Relaxed structures from a DFT study of interstitial O near the interface of amorphous Al2O3 on amorphous InGa3Zn2O8

They can include metastable forms and reference structures, such as a clean host or a free molecule. Learned potentials proposed many of the starting structures, and made any amorphous part.

A periodic cell (Al104Ga60In20O317Zn40, charge -2), relaxed in HSE06:
541
Lattice="11 11 0 -11 11 0 0 0 25.3497" pbc="T T T"
O 7.829 9.4 0.14
Ga -2.643 4.021 0.237
O -3.113 9.383 0.242
Ga -2.653 14.972 0.197
O 0.336 9.91 0.315
O 0.232 20.892 0.267
In 2.467 3.812 0.372
In 2.493 14.918 0.395
O 5.425 7.041 0.493
Zn 3.559 11.769 0.607
O -5.395 7.211 0.705
Zn -3.401 11.339 0.742
Zn -7.457 11.65 0.681
Zn 7.337 11.246 0.778
Ga 3.401 7.216 0.949
Ga -1.384 9.109 0.943
Ga -5.547 16.138 0.949
Ga 5.52 16.253 0.938
Ga -1.475 20.107 0.886
Ga 3.411 18.343 0.961
O 3.595 5.347 1.144
O -2.074 5.578 1.132
O 3.667 16.481 1.074
O 1.5 7.705 1.166
O -5.267 14.147 1.184
O 5.76 14.207 1.174
O -2.096 16.468 1.215
O 1.492 18.711 1.159
In -0.03 6.198 1.266
In -0.07 17.218 1.288
O -2.057 13.845 1.543
O -2.066 2.938 1.597
O 3.424 10.144 1.632
O 0.209 0.977 1.727
Zn -0.119 2.87 1.691
O 0.359 12.035 1.735
O -8.09 13.26 1.694
O 2.965 13.341 1.675
Zn -0.118 13.898 1.658
O -7.828 10.135 1.793
Zn 1.618 9.619 1.904
Zn 1.328 20.638 1.927
O -1.981 10.557 2.168
O 8.826 10.57 2.158
O -4.713 11.363 2.191
O 5.988 11.393 2.314
O 0.721 15.479 2.349
O -1.149 18.849 2.257
O 0.678 4.48 2.375
O -1.12 7.839 2.354
O 6.974 8.043 2.462
Ga -4.984 13.1 2.631
Ga 6.025 13.203 2.639
O 3.838 7.72 2.703
O -7.116 7.809 2.726
O -5.04 5.533 2.769
Zn -2.701 6.463 2.781
O -5.08 16.48 2.759
Zn -2.734 17.597 2.811
O -3.787 8.041 3.053
Ga 4.46 10.451 3.085
Ga -0.637 11.38 3.141
Zn -2.434 14.823 3.124
Ga 5.523 7.282 3.233
Ga 10.157 11.409 3.171
Zn -2.263 3.698 3.324
Ga -5.42 7.318 3.269
Ga -7.212 9.93 3.485
In -3.722 10.028 3.48
Ga -8.213 13.025 3.483
Ga 2.842 13.088 3.464
O 0.503 9.863 3.57
O 0.237 20.848 3.587
In 7.55 9.646 3.662
O 0.959 6.76 3.845
O -6.372 13.541 3.882
O -3.692 13.5 3.868
O 7.27 13.504 3.936
O 4.64 13.664 3.876
O 0.76 17.742 3.862
Ga -0.237 8.135 3.957
O 3.136 11.387 4.048
Zn -6.246 15.605 3.968
Zn 4.752 15.687 3.969
Ga 1.266 4.869 4.077
Ga 1.194 15.85 4.089
Ga -0.527 19.092 4.119
O -1.016 1.998 4.202
O -8.181 11.385 4.218
Zn 2.64 18.181 4.181
O -2.318 5.3 4.308
Zn 2.792 7.238 4.295
O 5.537 9.683 4.333
O -0.945 12.795 4.311
O -2.382 16.297 4.254
O -5.618 9.786 4.372
O 1.775 3.014 4.609
O 1.752 13.958 4.6
O 3.024 16.285 4.634
O 3.095 5.272 4.728
O -2.308 19.201 4.693
O -8.074 8.9 4.982
Zn 1.879 10.287 5.011
O -2.419 10.708 4.961
O 8.77 10.831 4.965
O -5.821 7.234 5.107
O 5.283 7.234 5.097
Zn -9.544 10.248 5.063
Ga -2.694 12.583 5.146
Ga 8.303 12.599 5.23
O 2.902 8.747 5.433
O -0.889 8.101 5.642
Ga -5.62 13.458 5.613
Ga 5.488 13.504 5.574
O 5.902 15.307 5.644
O -5.144 15.237 5.679
Zn -0.241 2.925 5.84
O 0.504 4.766 5.808
Ga -6.414 8.843 5.921
Ga 4.683 8.877 5.909
Zn -0.269 13.891 5.857
O 0.531 15.715 5.854
O -0.138 19.323 6.039
O -4.383 12.199 6.058
O 6.657 12.216 6.125
In -3.181 5.028 6.211
In -3.19 16.043 6.164
Zn 4.835 5.978 6.434
Zn 4.825 16.961 6.444
O -2.215 2.932 6.499
In 9.066 9.338 6.545
O -2.246 13.91 6.454
In 2.461 14.916 6.524
In 2.422 4.039 6.557
Zn -0.246 6.39 6.607
O 0.748 10.364 6.604
In -1.817 9.651 6.696
O 4.033 13.452 6.725
O -9.999 10.596 6.83
O -7.07 13.357 6.816
Zn -0.085 17.332 6.784
O 4.712 10.44 6.982
O -6.468 10.454 6.962
O 7.112 9.11 7.219
O -3.832 9.24 7.246
Ga -4.689 10.844 7.3
Zn -8.764 11.937 7.253
O 1.051 2.559 7.414
Ga 6.509 10.847 7.435
O -1.803 16.849 7.414
O -1.825 5.827 7.474
O 0.99 13.516 7.455
O -4.643 6.033 7.648
O 1.321 7.048 7.559
O -4.624 17.01 7.64
O -6.673 8.045 7.704
Ga 0.994 8.807 7.656
Zn 1.615 11.674 7.661
O 3.671 16.114 7.722
Ga 0.913 19.871 7.66
O 3.699 5.134 7.761
O 4.341 8.015 7.795
O 1.32 18.068 7.836
O 8.637 11.24 7.986
O -2.017 11.335 8.051
O -0.767 8.94 8.442
Ga 4.473 12.933 8.43
In -2.889 13.252 8.441
In 8.059 13.248 8.477
O -0.869 20.108 8.545
Ga 3.976 9.774 8.601
Ga -6.463 12.938 8.553
Zn 2.934 6.785 8.704
Ga -7.082 9.764 8.664
O -4.793 12.167 8.663
O 6.137 12.205 8.723
In -4.741 7.847 8.751
In 6.257 7.823 8.797
O 3.185 11.736 8.848
Zn 2.969 17.768 8.768
O 2.167 9.458 8.887
Ga -5.487 15.857 8.941
Ga 5.476 15.852 8.931
O -8.838 9.342 8.954
O -7.735 11.714 8.95
O -3.843 4.024 9.08
O -3.819 15.004 9.072
Ga 0.419 2.652 9.176
Zn -2.142 5.115 9.219
Ga 0.42 13.752 9.237
Zn -2.176 16.207 9.192
O -1.299 3.22 9.474
O -1.304 14.255 9.502
O -5.476 9.686 9.633
O 5.551 9.703 9.648
Ga 9.602 10.845 9.612
O 4.516 14.314 9.639
O 0.317 11.897 9.729
O -6.447 14.338 9.695
O 0.186 0.876 9.779
O 1.644 3.915 9.819
Ga -1.414 7.92 9.831
Ga -1.325 10.949 9.756
O -6.129 6.328 9.919
O 1.665 14.964 9.852
O -3.101 18.262 9.944
Ga -1.39 18.951 9.916
O 4.962 6.306 9.98
O -3.143 7.347 9.955
Zn -9.185 10.91 10.151
O -0.841 6.256 10.296
Zn 1.972 11.004 10.294
O -0.777 17.28 10.285
Zn -4.628 11.221 10.55
O -2.721 12.004 10.544
O 8.264 11.974 10.512
Zn 6.343 11.264 10.568
O 2.235 6.891 10.676
Ga 3.108 3.362 10.839
Ga 3.131 14.341 10.838
O 2.35 17.894 10.839
O -1.163 9.471 10.953
O -1.202 20.474 11.032
In 0.794 5.392 11.123
In 0.837 16.443 11.181
O -8.085 9.872 11.349
O 2.981 9.815 11.373
O 2.488 12.756 11.543
In -1.826 2.537 11.62
O -8.513 12.795 11.559
In -1.836 13.618 11.631
Zn -3.202 6.309 11.702
Zn -3.16 17.338 11.749
Ga 4.313 17.428 11.71
Ga 4.43 6.388 11.751
Ga 2.228 8.287 11.924
O -0.009 3.522 11.959
O -5.622 12.039 12.023
O -0.001 14.576 11.971
Ga 2.239 19.365 12.025
O -2.747 4.452 12.124
O 3.578 4.684 12.05
O 5.353 12.028 12.077
O -2.764 15.478 12.149
O 3.573 15.664 12.053
O -4.976 6.919 12.349
O 6.079 6.939 12.408
Zn -7.343 11.266 12.422
Zn 3.693 11.179 12.53
Ga 1.107 1.555 12.813
Ga -1.154 9.061 12.788
O -0.672 12.142 12.826
Ga 1.12 12.554 12.824
O -0.678 1.112 12.874
O -2.527 7.833 12.936
Ga -1.144 20.105 12.863
O 3.515 7.474 13.014
O 0.637 8.298 12.975
O -2.493 18.834 13.003
O 0.642 19.332 13.049
O -7.458 7.538 13.075
O 0.654 5.617 13.246
O 0.647 16.652 13.303
Ga -4.792 12.867 13.395
Ga 6.212 12.863 13.427
Ga -4.3 8.227 13.494
O -8.994 11.101 13.544
Ga 6.747 8.246 13.559
O 1.994 11.083 13.553
O -2.949 13.12 13.599
O 8.054 13.111 13.61
Al 0.065 4.035 13.663
O -4.986 14.675 13.677
O 6.03 14.675 13.681
Al 0.078 15.057 13.689
Al -3.139 4.083 13.807
Zn 4.141 4.159 13.781
O -4.423 10.022 13.769
O 6.574 10.036 13.808
Al -3.155 15.093 13.828
Zn 4.17 15.176 13.779
O 1.297 2.859 14.084
O 1.311 13.863 14.075
Al 0.732 7.02 14.241
Al 0.724 18.052 14.313
O -1.267 10.026 14.355
O 9.725 10.026 14.454
O -1.425 4.03 14.598
Ga 9.468 11.95 14.597
Ga -1.534 11.96 14.553
O -1.433 15.03 14.596
O -3.468 5.597 14.782
Al 3.757 7.492 14.849
O -3.479 16.602 14.801
Al -7.23 7.511 14.891
O 4.233 5.706 15.049
O -5.18 7.609 15.099
O 5.794 7.612 15.11
O -7.599 9.316 15.138
O 3.376 9.288 15.12
O -5.452 12.361 15.106
O 5.54 12.367 15.134
O 4.24 16.711 15.056
Al -8.947 10.493 15.163
Al 2.031 10.478 15.183
O 2.103 6.765 15.263
O -0.651 7.271 15.266
Al -4.497 10.836 15.295
Al 6.495 10.845 15.339
O 2.115 17.78 15.301
O -0.645 18.282 15.363
O 3.33 3.431 15.507
O 3.334 14.433 15.507
Al -5.077 5.786 15.625
Al -5.092 16.79 15.638
Al -2.2 6.486 15.728
Al -2.213 17.502 15.75
Al -1.015 8.992 15.823
Al 1.484 13.518 15.848
O -0.426 1.908 15.913
Al 1.475 2.515 15.854
Al 2.583 5.119 15.907
O -2.896 11.365 15.884
O 8.088 11.382 15.92
O -0.431 12.905 15.879
Al 2.593 16.12 15.898
Al -1.011 20.002 15.957
O 0.719 20.67 16.048
O 0.893 4.278 16.148
O -2.662 8.223 16.096
O 0.671 9.668 16.056
O -8.668 11.973 16.068
O 2.323 11.969 16.061
O 0.895 15.279 16.124
O -2.701 19.225 16.103
Al -6.166 13.694 16.163
Al 4.828 13.7 16.186
Al -1.103 3.578 16.401
Al -1.115 14.568 16.39
O -5.207 9.804 16.513
O 5.763 9.803 16.531
O -5.129 15.12 16.483
O 5.876 15.124 16.489
Al -4.343 8.22 16.725
Al 6.627 8.218 16.748
Al -6.875 9.379 16.764
Al 4.098 9.355 16.757
O -1.938 5.184 16.928
O -2.829 13.861 16.943
O -1.95 16.175 16.93
O -2.821 2.872 16.957
O 4.107 7.643 17.022
O -6.89 7.659 17.008
O -4.224 6.377 17.164
O -4.244 17.374 17.177
Al -3.598 4.415 17.361
Al -3.606 15.405 17.361
Al -2.932 12.198 17.459
Al 8.056 12.215 17.486
O 2.715 5.311 17.647
O 2.925 10.195 17.637
O 2.718 16.312 17.638
O -8.037 10.212 17.665
O -6.589 12.943 17.661
O 4.393 12.945 17.679
O 1.635 2.534 17.827
Al 1.168 9.613 17.804
O 1.631 13.537 17.815
Al 1.213 20.631 17.777
Al -8.224 12.039 17.932
Al 2.76 12.022 17.936
O -0.727 20.116 18.098
O -0.606 3.467 18.233
Al 1.25 4.35 18.244
Al 2.959 6.98 18.18
O 1.496 7.947 18.24
O -0.687 9.111 18.21
O -0.61 14.463 18.213
Al 1.256 15.35 18.23
Al 2.95 17.987 18.154
O 1.489 18.965 18.231
O -4.359 11.607 18.322
O 6.628 11.613 18.334
O -4.068 8.533 18.457
O 6.925 8.532 18.474
O -1.544 11.813 18.483
O 9.455 11.818 18.49
Al 0.019 1.809 18.56
O 0.198 5.743 18.59
O -10.026 11.201 18.607
O 0.978 11.215 18.608
Al 0.017 12.812 18.56
O 0.201 16.744 18.559
Al -3.66 6.831 18.93
Al -3.664 17.829 18.936
Al -0.16 18.439 18.945
Al -1.441 5.061 18.98
Al -0.16 7.442 18.981
Al -1.442 16.062 18.951
O -3.402 4.777 19.082
O -1.922 6.86 19.107
O -3.401 15.78 19.078
O -1.918 17.867 19.083
Al -5.755 12.548 19.206
Al 5.229 12.539 19.225
Al 9.555 10.249 19.34
Al -4.527 10.057 19.382
Al 6.463 10.054 19.407
Al -1.446 10.258 19.369
O 4.804 9.342 19.649
O -6.184 9.354 19.642
O -7.49 11.939 19.668
O 3.5 11.905 19.676
O 3.556 6.808 19.812
O 3.546 17.82 19.785
O 1.938 15.274 20.037
O 1.925 4.263 20.053
O -4.959 6.435 20.076
O 6.053 6.435 20.097
O -4.917 13.895 20.122
O 6.051 13.906 20.143
O -2.95 10.069 20.225
O 8.062 10.077 20.218
O 0.546 1.884 20.277
O 0.549 12.904 20.273
Al -9.937 11.141 20.49
Al 1.059 11.159 20.492
Al -4.776 15.689 20.523
Al 6.225 15.697 20.522
Al -6.008 7.83 20.633
O -8.806 9.745 20.59
O 2.156 9.736 20.586
O -5.184 11.453 20.615
O 5.826 11.459 20.626
O -1.142 4.702 20.706
O 0.278 7.485 20.698
Al 4.996 7.821 20.668
Al 3.84 10.426 20.687
Al -7.13 10.47 20.672
O -1.126 15.7 20.673
O 0.28 18.495 20.662
Al 3.015 5.474 20.807
O -0.494 10.358 20.809
Al 3.01 16.495 20.795
O -0.476 21.306 20.777
Al 1.376 3.049 21.233
Al 1.38 14.072 21.223
O 4.433 4.532 21.328
O 4.44 15.604 21.374
Al 1.812 8.148 21.548
Al -4.33 12.805 21.477
Al 6.656 12.811 21.497
Al 0.126 16.836 21.529
Al 1.817 19.151 21.53
Al 0.138 5.819 21.557
O -4.659 8.573 21.597
O 6.338 8.618 21.592
O 1.904 6.248 21.935
O -7.318 8.216 21.882
O 3.67 8.274 21.892
Al -3.308 9.562 21.888
Al 7.699 9.584 21.884
O 1.887 17.257 21.92
O -3.741 4.891 22.032
O -2.661 13.337 21.984
O 8.323 13.341 22.015
O -3.739 15.865 22.029
Al -2.05 15.229 22.141
Al -2.067 4.202 22.159
O -8.258 13.433 22.243
O 2.761 13.468 22.222
O -9.918 11.376 22.281
O 1.095 11.4 22.281
O 0.501 3.99 22.409
O 0.502 15.01 22.4
O -7.008 10.934 22.477
O 4.002 10.95 22.478
Al -0.29 10.184 22.608
Al -6.798 14.357 22.631
Al -0.299 21.165 22.595
O -1.823 9.063 22.722
Al 4.209 14.396 22.651
O -1.166 17.046 22.739
O -1.83 20.048 22.714
O -1.119 6.047 22.794
O -3.816 11.091 22.836
O 7.177 11.094 22.845
O -5.311 13.419 22.828
O 5.703 13.471 22.846
O 0.889 8.833 23.042
Al -8.453 11.813 23.044
Al 2.567 11.85 23.016
O 0.893 19.819 23.028
O 5.061 6.375 23.192
Al -4.357 5.796 23.436
O -5.934 6.401 23.419
Al -4.384 16.761 23.432
Al -6.707 7.93 23.481
Al 4.281 7.877 23.484
Al -5.548 10.821 23.518
Al 5.455 10.763 23.517
Al -2.488 12.337 23.462
Al 8.489 12.334 23.506
Al -1.718 18.467 23.548
Al -1.672 7.489 23.559
O -0.978 11.47 23.893
O 10.011 11.472 23.869
O -1.691 14.8 23.935
O -1.706 3.792 23.956
O -3.351 7.137 24.03
Al 0.056 3.986 24.076
O -5.53 9.158 24.137
Al 0.072 14.991 24.071
O -3.381 18.088 24.076
O 5.44 9.112 24.16
O -6.915 14.469 24.391
O 4.081 14.456 24.412
O 2.923 7.946 24.604
O -8.048 8.052 24.623
O -8.888 11.561 24.697
O 2.144 11.6 24.666
O -4.312 4.618 24.824
Al 1.12 8.389 24.78
O -3.448 12.879 24.846
Al -5.256 13.567 24.752
Al 5.769 13.579 24.758
O -4.347 15.552 24.804
Al 1.094 19.383 24.772
O 5.195 11.837 24.896
O -5.884 11.857 24.897
O 7.547 12.864 24.908
O 0.933 5.153 25.032
O -0.666 7.74 24.998
O 0.924 16.177 25.034
O -0.684 18.699 24.96
O 0.544 2.603 25.075
Al -4.334 8.222 25.074
Al 6.612 8.16 25.14
O 0.551 13.614 25.064
Al 0.395 0.748 25.229
Al 0.449 11.763 25.237
